Relaxed structures: Sr2AlTaO6

Hydrostatic pressure was applied to Sr2AlTaO6. The atoms and the lattice relaxed at each pressure.

Sr2AlTaO6 (Fm-3m), relaxed in AM05 (Quantum ESPRESSO):
{"group": "Fm-3m", "cell": {"a": 7.792}, "sites": [["Al", "4a", 0, 0, 0], ["O", "24e", 0, 0, 0.2458], ["Sr", "8c", 0.25, 0.25, 0.25], ["Ta", "4b", 0, 0, 0.5]]}

Sr2AlTaO6 (Fm-3m), at 2.5 GPa, relaxed in HSE06 (VASP):
{"group": "Fm-3m", "cell": {"a": 7.751}, "sites": [["Al", "4a", 0, 0, 0], ["O", "24e", 0, 0, 0.2457], ["Sr", "8c", 0.25, 0.25, 0.25], ["Ta", "4b", 0, 0, 0.5]]}

Sr2AlTaO6 (Fm-3m), at 2.5 GPa, relaxed in PBEsol (VASP):
{"group": "Fm-3m", "cell": {"a": 7.744}, "sites": [["Al", "4a", 0, 0, 0], ["O", "24e", 0, 0, 0.2451], ["Sr", "8c", 0.25, 0.25, 0.25], ["Ta", "4b", 0, 0, 0.5]]}

Sr2AlTaO6 (Fm-3m), at 2.5 GPa, relaxed in r2SCAN (VASP):
{"group": "Fm-3m", "cell": {"a": 7.761}, "sites": [["Al", "4a", 0, 0, 0], ["O", "24e", 0, 0, 0.2451], ["Sr", "8c", 0.25, 0.25, 0.25], ["Ta", "4b", 0, 0, 0.5]]}

Sr2AlTaO6 (Fm-3m), at 5 GPa, relaxed in HSE06 (VASP):
{"group": "Fm-3m", "cell": {"a": 7.72}, "sites": [["Al", "4a", 0, 0, 0], ["O", "24e", 0, 0, 0.2454], ["Sr", "8c", 0.25, 0.25, 0.25], ["Ta", "4b", 0, 0, 0.5]]}

Sr2AlTaO6 (Fm-3m), at 5 GPa, relaxed in PBEsol (VASP):
{"group": "Fm-3m", "cell": {"a": 7.712}, "sites": [["Al", "4a", 0, 0, 0], ["O", "24e", 0, 0, 0.2448], ["Sr", "8c", 0.25, 0.25, 0.25], ["Ta", "4b", 0, 0, 0.5]]}

Sr2AlTaO6 (Fm-3m), at 5 GPa, relaxed in r2SCAN (VASP):
{"group": "Fm-3m", "cell": {"a": 7.73}, "sites": [["Al", "4a", 0, 0, 0], ["O", "24e", 0, 0, 0.2448], ["Sr", "8c", 0.25, 0.25, 0.25], ["Ta", "4b", 0, 0, 0.5]]}

Sr2AlTaO6 (Fm-3m), at 10 GPa, relaxed in HSE06 (VASP):
{"group": "Fm-3m", "cell": {"a": 7.661}, "sites": [["Al", "4a", 0, 0, 0], ["O", "24e", 0, 0, 0.2448], ["Sr", "8c", 0.25, 0.25, 0.25], ["Ta", "4b", 0, 0, 0.5]]}

Sr2AlTaO6 (Fm-3m), at 10 GPa, relaxed in PBEsol (VASP):
{"group": "Fm-3m", "cell": {"a": 7.652}, "sites": [["Al", "4a", 0, 0, 0], ["O", "24e", 0, 0, 0.2442], ["Sr", "8c", 0.25, 0.25, 0.25], ["Ta", "4b", 0, 0, 0.5]]}

Sr2AlTaO6 (Fm-3m), at 10 GPa, relaxed in r2SCAN (VASP):
{"group": "Fm-3m", "cell": {"a": 7.672}, "sites": [["Al", "4a", 0, 0, 0], ["O", "24e", 0, 0, 0.2443], ["Sr", "8c", 0.25, 0.25, 0.25], ["Ta", "4b", 0, 0, 0.5]]}

Sr2AlTaO6 (Fm-3m), at 10 GPa, relaxed in AM05 (Quantum ESPRESSO):
{"group": "Fm-3m", "cell": {"a": 7.663}, "sites": [["Al", "4a", 0, 0, 0], ["O", "24e", 0, 0, 0.2445], ["Sr", "8c", 0.25, 0.25, 0.25], ["Ta", "4b", 0, 0, 0.5]]}
